Relaxed structures from a DFT study of these cases:
- a 2-atom Pt cluster on bare wurtzite ZnO(10-10)
- a single Pt adatom on bare wurtzite ZnO(10-10)
- a 3-atom Pt cluster on bare wurtzite ZnO(10-10)
- a 4-atom Pt cluster on bare wurtzite ZnO(10-10)
- a 5-atom Pt cluster on bare wurtzite ZnO(10-10)
- a 6-atom Pt cluster on bare wurtzite ZnO(10-10)

They can include metastable forms and reference structures, such as a clean host or a free molecule. Learned potentials proposed many of the starting structures, and made any amorphous part.

A slab (O64PtZn64), relaxed in r2SCAN+rVV10 with the first 64 atoms held:
129
Lattice="12.9027 0 0 0 10.3924 0 0 0 27.8" pbc="T T F"
O 1.607 1.972 2
O 4.833 1.972 2
O 8.059 1.972 2
O 11.284 1.972 2
O 1.607 7.168 2
O 4.833 7.168 2
O 8.059 7.168 2
O 11.284 7.168 2
Zn 1.607 0.163 2.344
Zn 4.833 0.163 2.344
Zn 8.059 0.163 2.344
Zn 11.284 0.163 2.344
Zn 1.607 5.359 2.344
Zn 4.833 5.359 2.344
Zn 8.059 5.359 2.344
Zn 11.284 5.359 2.344
Zn 3.22 2.578 2.815
Zn 6.446 2.578 2.815
Zn 9.671 2.578 2.815
Zn 12.897 2.578 2.815
Zn 3.22 7.774 2.815
Zn 6.446 7.774 2.815
Zn 9.671 7.774 2.815
Zn 12.897 7.774 2.815
O 3.22 4.541 2.964
O 6.446 4.541 2.964
O 9.671 4.541 2.964
O 12.897 4.541 2.964
O 3.22 9.737 2.964
O 6.446 9.737 2.964
O 9.671 9.737 2.964
O 12.897 9.737 2.964
O 3.22 1.941 4.765
O 6.446 1.941 4.765
O 9.671 1.941 4.765
O 12.897 1.941 4.765
O 3.22 7.137 4.765
O 6.446 7.137 4.765
O 9.671 7.137 4.765
O 12.897 7.137 4.765
Zn 3.22 5.179 4.878
Zn 6.446 5.179 4.878
Zn 9.671 5.179 4.878
Zn 12.897 5.179 4.878
Zn 3.22 10.376 4.878
Zn 6.446 10.376 4.878
Zn 9.671 10.376 4.878
Zn 12.897 10.376 4.878
Zn 1.607 2.556 5.675
Zn 4.833 2.556 5.675
Zn 8.059 2.556 5.675
Zn 11.284 2.556 5.675
Zn 1.607 7.752 5.675
Zn 4.833 7.752 5.675
Zn 8.059 7.752 5.675
Zn 11.284 7.752 5.675
O 1.607 4.53 5.758
O 4.833 4.53 5.758
O 8.059 4.53 5.758
O 11.284 4.53 5.758
O 1.607 9.726 5.758
O 4.833 9.726 5.758
O 8.059 9.726 5.758
O 11.284 9.726 5.758
O 1.607 7.121 7.542
O 1.607 1.944 7.564
O 4.835 1.936 7.563
O 8.059 1.927 7.558
O 11.282 1.936 7.563
Zn 1.607 5.157 7.64
Zn 4.825 5.159 7.639
Zn 8.059 5.155 7.644
Zn 11.292 5.159 7.639
O 4.819 7.128 7.557
O 8.059 7.127 7.564
O 11.298 7.128 7.557
Zn 4.843 10.35 7.639
Zn 8.059 10.341 7.643
Zn 11.274 10.35 7.639
Zn 1.607 10.36 7.632
Zn 6.45 2.584 8.438
Zn 9.667 2.584 8.439
Zn 0.021 7.804 8.446
Zn 3.194 7.804 8.446
Zn 6.434 7.76 8.446
Zn 9.683 7.76 8.446
Zn 3.223 2.558 8.454
Zn 12.894 2.558 8.454
O 3.221 9.763 8.538
O 12.896 9.763 8.538
O 0.003 4.519 8.569
O 3.212 4.519 8.569
O 6.44 4.542 8.556
O 9.677 4.542 8.556
O 6.447 9.72 8.55
O 9.67 9.72 8.55
O 6.456 1.924 10.344
O 9.661 1.924 10.344
O 3.232 7.165 10.303
O 12.885 7.165 10.303
O 0.009 1.907 10.382
O 3.206 1.907 10.382
Zn 3.326 5.241 10.449
Zn 12.791 5.241 10.449
O 6.436 7.127 10.366
O 9.681 7.127 10.366
Zn 6.445 5.164 10.512
Zn 9.672 5.164 10.512
Zn 0.032 10.287 10.505
Zn 3.182 10.287 10.505
Zn 6.45 10.351 10.495
Zn 9.667 10.351 10.495
Zn 1.607 2.66 11.022
Zn 4.84 2.701 10.981
Zn 8.059 2.749 10.976
Zn 11.278 2.702 10.981
Zn 8.059 7.935 10.974
Zn 4.818 7.964 10.981
Zn 11.299 7.964 10.982
O 4.838 4.511 11.325
O 11.279 4.511 11.325
O 1.607 4.551 11.259
O 8.059 4.556 11.326
O 1.607 9.619 11.311
O 8.059 9.745 11.318
O 4.833 9.778 11.322
O 11.284 9.778 11.322
Zn 1.607 7.732 11.378
Pt 1.608 5.703 12.817

A slab (O64PtZn64), relaxed in PBEsol with the first 64 atoms held:
129
Lattice="12.9027 0 0 0 10.3924 0 0 0 27.8" pbc="T T F"
O 1.607 1.972 2
O 4.833 1.972 2
O 8.059 1.972 2
O 11.284 1.972 2
O 1.607 7.168 2
O 4.833 7.168 2
O 8.059 7.168 2
O 11.284 7.168 2
Zn 1.607 0.163 2.344
Zn 4.833 0.163 2.344
Zn 8.059 0.163 2.344
Zn 11.284 0.163 2.344
Zn 1.607 5.359 2.344
Zn 4.833 5.359 2.344
Zn 8.059 5.359 2.344
Zn 11.284 5.359 2.344
Zn 3.22 2.578 2.815
Zn 6.446 2.578 2.815
Zn 9.671 2.578 2.815
Zn 12.897 2.578 2.815
Zn 3.22 7.774 2.815
Zn 6.446 7.774 2.815
Zn 9.671 7.774 2.815
Zn 12.897 7.774 2.815
O 3.22 4.541 2.964
O 6.446 4.541 2.964
O 9.671 4.541 2.964
O 12.897 4.541 2.964
O 3.22 9.737 2.964
O 6.446 9.737 2.964
O 9.671 9.737 2.964
O 12.897 9.737 2.964
O 3.22 1.941 4.765
O 6.446 1.941 4.765
O 9.671 1.941 4.765
O 12.897 1.941 4.765
O 3.22 7.137 4.765
O 6.446 7.137 4.765
O 9.671 7.137 4.765
O 12.897 7.137 4.765
Zn 3.22 5.179 4.878
Zn 6.446 5.179 4.878
Zn 9.671 5.179 4.878
Zn 12.897 5.179 4.878
Zn 3.22 10.376 4.878
Zn 6.446 10.376 4.878
Zn 9.671 10.376 4.878
Zn 12.897 10.376 4.878
Zn 1.607 2.556 5.675
Zn 4.833 2.556 5.675
Zn 8.059 2.556 5.675
Zn 11.284 2.556 5.675
Zn 1.607 7.752 5.675
Zn 4.833 7.752 5.675
Zn 8.059 7.752 5.675
Zn 11.284 7.752 5.675
O 1.607 4.53 5.758
O 4.833 4.53 5.758
O 8.059 4.53 5.758
O 11.284 4.53 5.758
O 1.607 9.726 5.758
O 4.833 9.726 5.758
O 8.059 9.726 5.758
O 11.284 9.726 5.758
O 1.607 7.122 7.546
O 1.607 1.944 7.569
O 4.834 1.935 7.568
O 8.059 1.927 7.561
O 11.283 1.935 7.568
Zn 1.607 5.155 7.646
Zn 4.825 5.157 7.645
Zn 8.059 5.153 7.649
Zn 11.292 5.157 7.645
O 4.821 7.128 7.559
O 8.059 7.127 7.567
O 11.296 7.128 7.559
Zn 4.842 10.348 7.645
Zn 8.059 10.34 7.648
Zn 11.275 10.348 7.645
Zn 1.607 10.358 7.638
Zn 6.45 2.583 8.447
Zn 9.667 2.583 8.447
Zn 3.223 2.559 8.465
Zn 12.894 2.559 8.465
Zn 0.019 7.802 8.454
Zn 3.195 7.802 8.454
Zn 6.435 7.76 8.454
Zn 9.682 7.76 8.454
O 3.221 9.762 8.55
O 12.896 9.762 8.55
O 0.002 4.522 8.583
O 3.212 4.522 8.583
O 6.441 4.542 8.567
O 9.677 4.542 8.567
O 6.447 9.722 8.561
O 9.67 9.722 8.562
O 3.235 7.164 10.315
O 12.883 7.164 10.315
O 0.007 1.901 10.397
O 3.208 1.901 10.397
O 6.457 1.92 10.357
O 9.66 1.92 10.357
O 6.438 7.123 10.377
O 9.679 7.123 10.377
Zn 3.333 5.241 10.472
Zn 6.447 5.162 10.529
Zn 9.67 5.162 10.53
Zn 12.784 5.241 10.472
Zn 0.032 10.281 10.523
Zn 3.183 10.281 10.523
Zn 6.45 10.348 10.514
Zn 9.666 10.348 10.514
Zn 1.607 2.659 11.03
Zn 4.84 2.713 10.976
Zn 11.277 2.713 10.976
Zn 8.059 2.763 10.971
Zn 8.059 7.948 10.969
Zn 4.822 7.977 10.975
Zn 11.296 7.977 10.975
O 1.607 4.549 11.273
O 1.607 9.621 11.336
O 4.834 9.784 11.349
O 8.059 9.751 11.346
O 11.283 9.784 11.349
O 4.844 4.515 11.356
O 11.273 4.516 11.356
O 8.059 4.562 11.356
Zn 1.607 7.732 11.391
Pt 1.607 5.706 12.817

A slab (O64PtZn64), relaxed in rev-vdW-DF2 with the first 64 atoms held:
129
Lattice="12.9027 0 0 0 10.3924 0 0 0 27.8" pbc="T T F"
O 1.607 1.972 2
O 4.833 1.972 2
O 8.059 1.972 2
O 11.284 1.972 2
O 1.607 7.168 2
O 4.833 7.168 2
O 8.059 7.168 2
O 11.284 7.168 2
Zn 1.607 0.163 2.344
Zn 4.833 0.163 2.344
Zn 8.059 0.163 2.344
Zn 11.284 0.163 2.344
Zn 1.607 5.359 2.344
Zn 4.833 5.359 2.344
Zn 8.059 5.359 2.344
Zn 11.284 5.359 2.344
Zn 3.22 2.578 2.815
Zn 6.446 2.578 2.815
Zn 9.671 2.578 2.815
Zn 12.897 2.578 2.815
Zn 3.22 7.774 2.815
Zn 6.446 7.774 2.815
Zn 9.671 7.774 2.815
Zn 12.897 7.774 2.815
O 3.22 4.541 2.964
O 6.446 4.541 2.964
O 9.671 4.541 2.964
O 12.897 4.541 2.964
O 3.22 9.737 2.964
O 6.446 9.737 2.964
O 9.671 9.737 2.964
O 12.897 9.737 2.964
O 3.22 1.941 4.765
O 6.446 1.941 4.765
O 9.671 1.941 4.765
O 12.897 1.941 4.765
O 3.22 7.137 4.765
O 6.446 7.137 4.765
O 9.671 7.137 4.765
O 12.897 7.137 4.765
Zn 3.22 5.179 4.878
Zn 6.446 5.179 4.878
Zn 9.671 5.179 4.878
Zn 12.897 5.179 4.878
Zn 3.22 10.376 4.878
Zn 6.446 10.376 4.878
Zn 9.671 10.376 4.878
Zn 12.897 10.376 4.878
Zn 1.607 2.556 5.675
Zn 4.833 2.556 5.675
Zn 8.059 2.556 5.675
Zn 11.284 2.556 5.675
Zn 1.607 7.752 5.675
Zn 4.833 7.752 5.675
Zn 8.059 7.752 5.675
Zn 11.284 7.752 5.675
O 1.607 4.53 5.758
O 4.833 4.53 5.758
O 8.059 4.53 5.758
O 11.284 4.53 5.758
O 1.607 9.726 5.758
O 4.833 9.726 5.758
O 8.059 9.726 5.758
O 11.284 9.726 5.758
O 1.607 1.944 7.589
O 4.834 1.937 7.589
O 8.059 1.93 7.583
O 11.283 1.937 7.589
O 1.607 7.125 7.569
O 4.819 7.131 7.583
O 8.059 7.13 7.59
O 11.298 7.131 7.583
Zn 1.607 5.149 7.667
Zn 4.828 5.15 7.667
Zn 8.059 5.145 7.674
Zn 11.289 5.15 7.667
Zn 1.607 10.347 7.661
Zn 4.842 10.339 7.669
Zn 8.059 10.332 7.672
Zn 11.275 10.339 7.669
Zn 3.222 2.545 8.521
Zn 12.895 2.545 8.521
Zn 6.45 2.571 8.506
Zn 9.667 2.571 8.506
Zn 6.435 7.748 8.514
Zn 9.682 7.748 8.514
Zn 0.019 7.787 8.52
Zn 3.195 7.787 8.52
O 0.002 4.521 8.633
O 3.212 4.521 8.633
O 6.441 4.543 8.627
O 9.677 4.543 8.627
O 6.447 9.724 8.62
O 9.67 9.724 8.62
O 3.221 9.762 8.609
O 12.896 9.762 8.609
O 6.456 1.92 10.432
O 9.662 1.92 10.432
O 3.224 7.16 10.4
O 12.893 7.16 10.4
O 0.01 1.906 10.471
O 3.204 1.906 10.471
Zn 3.328 5.225 10.531
Zn 12.789 5.225 10.531
O 6.436 7.122 10.454
O 9.681 7.122 10.455
Zn 6.446 5.15 10.609
Zn 9.671 5.15 10.609
Zn 0.031 10.274 10.598
Zn 3.183 10.274 10.598
Zn 6.449 10.336 10.589
Zn 9.668 10.336 10.589
Zn 4.84 2.691 11.124
Zn 8.059 2.736 11.12
Zn 11.277 2.691 11.124
Zn 8.059 7.924 11.119
Zn 4.814 7.951 11.124
Zn 11.303 7.951 11.124
Zn 1.607 2.646 11.175
O 1.607 4.56 11.408
O 4.835 4.515 11.465
O 11.282 4.516 11.466
O 8.058 4.556 11.473
Zn 1.607 7.729 11.53
O 1.607 9.631 11.454
O 8.059 9.748 11.461
O 4.833 9.778 11.463
O 11.284 9.779 11.463
Pt 1.607 5.692 12.993

A slab (O64Pt2Zn64, net moment 2 μB), relaxed in r2SCAN+rVV10 with the first 64 atoms held:
130
Lattice="12.9027 0 0 0 10.3924 0 0 0 27.8" pbc="T T F"
O 1.607 1.972 2
O 4.833 1.972 2
O 8.059 1.972 2
O 11.284 1.972 2
O 1.607 7.168 2
O 4.833 7.168 2
O 8.059 7.168 2
O 11.284 7.168 2
Zn 1.607 0.163 2.344
Zn 4.833 0.163 2.344
Zn 8.059 0.163 2.344
Zn 11.284 0.163 2.344
Zn 1.607 5.359 2.344
Zn 4.833 5.359 2.344
Zn 8.059 5.359 2.344
Zn 11.284 5.359 2.344
Zn 3.22 2.578 2.815
Zn 6.446 2.578 2.815
Zn 9.671 2.578 2.815
Zn 12.897 2.578 2.815
Zn 3.22 7.774 2.815
Zn 6.446 7.774 2.815
Zn 9.671 7.774 2.815
Zn 12.897 7.774 2.815
O 3.22 4.541 2.964
O 6.446 4.541 2.964
O 9.671 4.541 2.964
O 12.897 4.541 2.964
O 3.22 9.737 2.964
O 6.446 9.737 2.964
O 9.671 9.737 2.964
O 12.897 9.737 2.964
O 3.22 1.941 4.765
O 6.446 1.941 4.765
O 9.671 1.941 4.765
O 12.897 1.941 4.765
O 3.22 7.137 4.765
O 6.446 7.137 4.765
O 9.671 7.137 4.765
O 12.897 7.137 4.765
Zn 3.22 5.179 4.878
Zn 6.446 5.179 4.878
Zn 9.671 5.179 4.878
Zn 12.897 5.179 4.878
Zn 3.22 10.376 4.878
Zn 6.446 10.376 4.878
Zn 9.671 10.376 4.878
Zn 12.897 10.376 4.878
Zn 1.607 2.556 5.675
Zn 4.833 2.556 5.675
Zn 8.059 2.556 5.675
Zn 11.284 2.556 5.675
Zn 1.607 7.752 5.675
Zn 4.833 7.752 5.675
Zn 8.059 7.752 5.675
Zn 11.284 7.752 5.675
O 1.607 4.53 5.758
O 4.833 4.53 5.758
O 8.059 4.53 5.758
O 11.284 4.53 5.758
O 1.607 9.726 5.758
O 4.833 9.726 5.758
O 8.059 9.726 5.758
O 11.284 9.726 5.758
O 1.606 1.929 7.542
O 11.291 1.93 7.547
O 4.817 1.939 7.571
O 8.081 1.939 7.574
Zn 4.841 5.146 7.642
Zn 8.054 5.144 7.643
Zn 1.623 5.16 7.632
Zn 11.27 5.159 7.632
O 1.613 7.139 7.563
O 4.835 7.128 7.561
O 8.053 7.126 7.561
O 11.278 7.138 7.564
Zn 1.6 10.362 7.629
Zn 4.827 10.362 7.639
Zn 8.054 10.362 7.637
Zn 11.288 10.361 7.631
Zn 0 2.641 8.433
Zn 6.444 7.785 8.44
Zn 9.662 7.755 8.448
Zn 3.184 2.587 8.483
Zn 6.447 2.56 8.452
Zn 9.713 2.584 8.489
O 3.226 4.548 8.542
O 6.447 4.522 8.549
O 9.668 4.545 8.546
O 12.898 4.598 8.52
Zn 12.898 7.721 8.459
Zn 3.227 7.76 8.45
O 3.206 9.723 8.558
O 6.441 9.745 8.565
O 9.677 9.719 8.55
O 12.895 9.688 8.555
O 0.026 1.982 10.239
O 6.442 7.126 10.346
Zn 3.276 0.017 10.443
Zn 9.572 0.016 10.426
Zn 0.014 0.063 10.369
O 6.451 1.931 10.379
O 9.698 1.948 10.379
O 3.211 1.954 10.365
O 3.213 7.112 10.369
O 9.674 7.099 10.368
O 12.9 7.099 10.401
Zn 12.898 5.047 10.501
Zn 3.192 5.106 10.502
Zn 9.712 5.09 10.51
Zn 6.45 5.155 10.49
Zn 6.431 10.361 10.528
Zn 4.823 2.759 10.981
Zn 8.079 2.755 10.985
Zn 11.28 7.849 11.006
Zn 1.612 7.872 11.016
Zn 4.832 7.918 10.985
Zn 8.057 7.91 10.984
O 11.294 4.447 11.31
O 1.608 4.484 11.31
O 4.837 4.574 11.313
O 8.061 4.57 11.315
O 1.621 9.736 11.326
O 4.812 9.729 11.339
O 8.05 9.722 11.332
O 11.222 9.719 11.289
Zn 1.566 2.602 11.373
Zn 11.37 2.562 11.351
Pt 11.815 0.544 12.83
Pt 1.379 0.695 12.981

A slab (O64Pt2Zn64, net moment 2 μB), relaxed in r2SCAN+rVV10 with the first 64 atoms held:
130
Lattice="12.9027 0 0 0 10.3924 0 0 0 27.8" pbc="T T F"
O 1.607 1.972 2
O 4.833 1.972 2
O 8.059 1.972 2
O 11.284 1.972 2
O 1.607 7.168 2
O 4.833 7.168 2
O 8.059 7.168 2
O 11.284 7.168 2
Zn 1.607 0.163 2.344
Zn 4.833 0.163 2.344
Zn 8.059 0.163 2.344
Zn 11.284 0.163 2.344
Zn 1.607 5.359 2.344
Zn 4.833 5.359 2.344
Zn 8.059 5.359 2.344
Zn 11.284 5.359 2.344
Zn 3.22 2.578 2.815
Zn 6.446 2.578 2.815
Zn 9.671 2.578 2.815
Zn 12.897 2.578 2.815
Zn 3.22 7.774 2.815
Zn 6.446 7.774 2.815
Zn 9.671 7.774 2.815
Zn 12.897 7.774 2.815
O 3.22 4.541 2.964
O 6.446 4.541 2.964
O 9.671 4.541 2.964
O 12.897 4.541 2.964
O 3.22 9.737 2.964
O 6.446 9.737 2.964
O 9.671 9.737 2.964
O 12.897 9.737 2.964
O 3.22 1.941 4.765
O 6.446 1.941 4.765
O 9.671 1.941 4.765
O 12.897 1.941 4.765
O 3.22 7.137 4.765
O 6.446 7.137 4.765
O 9.671 7.137 4.765
O 12.897 7.137 4.765
Zn 3.22 5.179 4.878
Zn 6.446 5.179 4.878
Zn 9.671 5.179 4.878
Zn 12.897 5.179 4.878
Zn 3.22 10.376 4.878
Zn 6.446 10.376 4.878
Zn 9.671 10.376 4.878
Zn 12.897 10.376 4.878
Zn 1.607 2.556 5.675
Zn 4.833 2.556 5.675
Zn 8.059 2.556 5.675
Zn 11.284 2.556 5.675
Zn 1.607 7.752 5.675
Zn 4.833 7.752 5.675
Zn 8.059 7.752 5.675
Zn 11.284 7.752 5.675
O 1.607 4.53 5.758
O 4.833 4.53 5.758
O 8.059 4.53 5.758
O 11.284 4.53 5.758
O 1.607 9.726 5.758
O 4.833 9.726 5.758
O 8.059 9.726 5.758
O 11.284 9.726 5.758
O 1.607 1.929 7.54
O 11.293 1.931 7.547
O 4.817 1.94 7.57
O 8.082 1.94 7.574
Zn 4.842 5.147 7.642
Zn 8.055 5.144 7.644
Zn 1.628 5.162 7.632
Zn 11.267 5.16 7.632
O 1.615 7.141 7.563
O 4.835 7.129 7.561
O 8.052 7.127 7.561
O 11.277 7.14 7.564
Zn 1.599 10.361 7.629
Zn 4.825 10.364 7.64
Zn 8.052 10.363 7.636
Zn 11.287 10.361 7.631
Zn 0.002 2.648 8.427
Zn 6.448 2.561 8.45
Zn 6.444 7.788 8.44
Zn 9.661 7.757 8.449
Zn 3.183 2.588 8.483
Zn 9.715 2.585 8.49
O 3.227 4.549 8.545
O 9.669 4.545 8.549
O 12.898 4.603 8.519
Zn 12.898 7.718 8.46
Zn 3.228 7.763 8.452
O 6.448 4.523 8.551
O 3.205 9.727 8.561
O 6.44 9.747 8.566
O 9.675 9.721 8.551
O 12.893 9.688 8.557
O 0.04 1.988 10.235
O 6.44 7.13 10.345
Zn 3.269 0.022 10.45
Zn 9.559 0.02 10.425
Zn 0.023 0.069 10.364
O 6.455 1.936 10.376
O 3.215 1.959 10.365
O 9.7 1.95 10.382
O 3.213 7.116 10.369
O 9.676 7.1 10.368
O 12.901 7.1 10.401
Zn 12.9 5.048 10.5
Zn 3.195 5.112 10.505
Zn 9.719 5.091 10.514
Zn 6.451 5.161 10.492
Zn 6.426 10.366 10.53
Zn 4.825 2.765 10.977
Zn 8.081 2.763 10.982
Zn 1.613 7.878 11.018
Zn 4.832 7.924 10.987
Zn 8.057 7.908 10.985
Zn 11.282 7.851 11.005
Zn 11.381 2.553 11.344
O 11.299 4.439 11.311
O 1.61 4.492 11.313
O 4.839 4.579 11.316
O 8.064 4.578 11.316
O 1.618 9.741 11.331
O 4.809 9.736 11.344
O 8.042 9.721 11.333
O 11.205 9.719 11.288
Zn 1.573 2.61 11.379
Pt 11.875 0.516 12.799
Pt 1.423 0.718 13.005

A slab (O64Pt2Zn64, net moment 2 μB), relaxed in r2SCAN+rVV10 with the first 64 atoms held:
130
Lattice="12.9027 0 0 0 10.3924 0 0 0 27.8" pbc="T T F"
O 1.607 1.972 2
O 4.833 1.972 2
O 8.059 1.972 2
O 11.284 1.972 2
O 1.607 7.168 2
O 4.833 7.168 2
O 8.059 7.168 2
O 11.284 7.168 2
Zn 1.607 0.163 2.344
Zn 4.833 0.163 2.344
Zn 8.059 0.163 2.344
Zn 11.284 0.163 2.344
Zn 1.607 5.359 2.344
Zn 4.833 5.359 2.344
Zn 8.059 5.359 2.344
Zn 11.284 5.359 2.344
Zn 3.22 2.578 2.815
Zn 6.446 2.578 2.815
Zn 9.671 2.578 2.815
Zn 12.897 2.578 2.815
Zn 3.22 7.774 2.815
Zn 6.446 7.774 2.815
Zn 9.671 7.774 2.815
Zn 12.897 7.774 2.815
O 3.22 4.541 2.964
O 6.446 4.541 2.964
O 9.671 4.541 2.964
O 12.897 4.541 2.964
O 3.22 9.737 2.964
O 6.446 9.737 2.964
O 9.671 9.737 2.964
O 12.897 9.737 2.964
O 3.22 1.941 4.765
O 6.446 1.941 4.765
O 9.671 1.941 4.765
O 12.897 1.941 4.765
O 3.22 7.137 4.765
O 6.446 7.137 4.765
O 9.671 7.137 4.765
O 12.897 7.137 4.765
Zn 3.22 5.179 4.878
Zn 6.446 5.179 4.878
Zn 9.671 5.179 4.878
Zn 12.897 5.179 4.878
Zn 3.22 10.376 4.878
Zn 6.446 10.376 4.878
Zn 9.671 10.376 4.878
Zn 12.897 10.376 4.878
Zn 1.607 2.556 5.675
Zn 4.833 2.556 5.675
Zn 8.059 2.556 5.675
Zn 11.284 2.556 5.675
Zn 1.607 7.752 5.675
Zn 4.833 7.752 5.675
Zn 8.059 7.752 5.675
Zn 11.284 7.752 5.675
O 1.607 4.53 5.758
O 4.833 4.53 5.758
O 8.059 4.53 5.758
O 11.284 4.53 5.758
O 1.607 9.726 5.758
O 4.833 9.726 5.758
O 8.059 9.726 5.758
O 11.284 9.726 5.758
O 1.617 1.935 7.541
O 11.279 1.921 7.542
O 4.813 1.94 7.578
O 8.079 1.94 7.581
Zn 8.065 5.139 7.647
Zn 1.621 5.159 7.632
Zn 4.845 5.151 7.639
Zn 11.257 5.156 7.633
O 1.621 7.137 7.561
O 4.835 7.133 7.562
O 8.055 7.121 7.558
O 11.268 7.133 7.557
Zn 1.609 10.37 7.625
Zn 4.827 10.362 7.641
Zn 8.062 10.359 7.646
Zn 11.28 10.351 7.635
Zn 6.447 2.57 8.449
Zn 12.897 2.625 8.403
Zn 12.892 7.735 8.429
Zn 3.228 7.775 8.445
Zn 6.45 7.777 8.441
Zn 9.659 7.775 8.448
Zn 3.186 2.588 8.496
Zn 9.711 2.557 8.511
O 3.229 4.548 8.538
O 12.891 4.579 8.506
O 0.011 9.696 8.531
O 6.449 4.53 8.551
O 9.67 4.52 8.558
O 3.204 9.739 8.582
O 6.438 9.737 8.556
O 9.674 9.734 8.566
O 0 1.951 10.209
O 9.655 7.086 10.347
O 12.882 7.099 10.349
Zn 12.806 0.028 10.366
O 6.444 1.936 10.373
O 9.741 1.944 10.43
O 3.166 1.964 10.4
O 3.231 7.135 10.367
O 6.448 7.124 10.352
Zn 3.267 0.025 10.466
Zn 3.22 5.129 10.483
Zn 9.688 5.105 10.512
Zn 12.882 5.088 10.462
Zn 6.458 5.151 10.498
Zn 6.446 10.365 10.509
Zn 9.678 10.375 10.523
Zn 4.812 2.747 10.984
Zn 8.087 2.721 10.989
Zn 1.59 7.803 10.992
Zn 4.852 7.94 10.984
Zn 8.065 7.934 10.97
Zn 11.258 7.894 10.964
Zn 11.39 2.639 11.279
Zn 1.517 2.674 11.318
O 8.058 4.537 11.323
O 11.293 4.53 11.338
O 1.607 4.558 11.276
O 4.839 4.564 11.311
O 8.06 9.744 11.316
O 11.306 9.704 11.291
O 4.82 9.752 11.331
O 1.633 9.665 11.393
Pt 1.041 0.567 12.789
Pt 12.756 2.476 13.457

A slab (O64Pt2Zn64, net moment 2 μB), relaxed in r2SCAN+rVV10 with the first 64 atoms held:
130
Lattice="12.9027 0 0 0 10.3924 0 0 0 27.8" pbc="T T F"
O 1.607 1.972 2
O 4.833 1.972 2
O 8.059 1.972 2
O 11.284 1.972 2
O 1.607 7.168 2
O 4.833 7.168 2
O 8.059 7.168 2
O 11.284 7.168 2
Zn 1.607 0.163 2.344
Zn 4.833 0.163 2.344
Zn 8.059 0.163 2.344
Zn 11.284 0.163 2.344
Zn 1.607 5.359 2.344
Zn 4.833 5.359 2.344
Zn 8.059 5.359 2.344
Zn 11.284 5.359 2.344
Zn 3.22 2.578 2.815
Zn 6.446 2.578 2.815
Zn 9.671 2.578 2.815
Zn 12.897 2.578 2.815
Zn 3.22 7.774 2.815
Zn 6.446 7.774 2.815
Zn 9.671 7.774 2.815
Zn 12.897 7.774 2.815
O 3.22 4.541 2.964
O 6.446 4.541 2.964
O 9.671 4.541 2.964
O 12.897 4.541 2.964
O 3.22 9.737 2.964
O 6.446 9.737 2.964
O 9.671 9.737 2.964
O 12.897 9.737 2.964
O 3.22 1.941 4.765
O 6.446 1.941 4.765
O 9.671 1.941 4.765
O 12.897 1.941 4.765
O 3.22 7.137 4.765
O 6.446 7.137 4.765
O 9.671 7.137 4.765
O 12.897 7.137 4.765
Zn 3.22 5.179 4.878
Zn 6.446 5.179 4.878
Zn 9.671 5.179 4.878
Zn 12.897 5.179 4.878
Zn 3.22 10.376 4.878
Zn 6.446 10.376 4.878
Zn 9.671 10.376 4.878
Zn 12.897 10.376 4.878
Zn 1.607 2.556 5.675
Zn 4.833 2.556 5.675
Zn 8.059 2.556 5.675
Zn 11.284 2.556 5.675
Zn 1.607 7.752 5.675
Zn 4.833 7.752 5.675
Zn 8.059 7.752 5.675
Zn 11.284 7.752 5.675
O 1.607 4.53 5.758
O 4.833 4.53 5.758
O 8.059 4.53 5.758
O 11.284 4.53 5.758
O 1.607 9.726 5.758
O 4.833 9.726 5.758
O 8.059 9.726 5.758
O 11.284 9.726 5.758
O 1.609 1.929 7.56
O 4.833 1.931 7.559
O 8.056 1.929 7.56
O 11.284 1.935 7.559
Zn 1.612 5.165 7.637
Zn 4.833 5.159 7.642
Zn 8.053 5.165 7.637
Zn 11.284 5.159 7.639
O 1.602 7.138 7.564
O 4.833 7.135 7.569
O 8.063 7.138 7.564
O 11.284 7.131 7.556
Zn 1.616 10.348 7.637
Zn 4.833 10.347 7.644
Zn 8.05 10.348 7.637
Zn 11.284 10.357 7.629
Zn 3.222 2.583 8.443
Zn 6.444 2.583 8.443
Zn 9.668 2.583 8.437
Zn 12.9 2.583 8.437
O 9.668 4.537 8.537
O 12.901 4.537 8.537
Zn 3.214 7.772 8.461
Zn 6.451 7.772 8.461
Zn 9.684 7.776 8.459
Zn 12.885 7.776 8.459
O 9.675 9.74 8.544
O 12.893 9.74 8.544
O 3.22 4.541 8.551
O 6.446 4.541 8.552
O 3.22 9.732 8.555
O 6.446 9.732 8.555
O 9.667 7.135 10.344
O 12.901 7.135 10.344
O 3.224 1.933 10.353
O 6.442 1.933 10.353
O 9.679 1.941 10.353
O 12.89 1.941 10.353
O 3.204 7.143 10.378
O 6.462 7.143 10.378
Zn 0.041 10.37 10.447
Zn 9.624 10.37 10.447
Zn 0.021 5.166 10.476
Zn 3.219 5.177 10.503
Zn 6.447 5.177 10.503
Zn 9.645 5.166 10.476
Zn 3.228 10.36 10.504
Zn 6.437 10.36 10.504
Zn 1.611 2.741 10.982
Zn 8.055 2.741 10.982
Zn 4.833 2.757 10.977
Zn 11.284 2.78 10.973
Zn 1.585 7.946 11.037
Zn 4.833 7.936 10.993
Zn 8.081 7.946 11.037
Zn 11.284 7.654 11.236
O 1.612 4.551 11.314
O 4.833 4.568 11.311
O 8.054 4.551 11.314
O 11.284 4.599 11.278
O 1.609 9.769 11.321
O 4.833 9.75 11.323
O 8.056 9.769 11.321
O 11.284 9.81 11.273
Pt 11.284 9.105 13.16
Pt 11.284 7.89 15.122
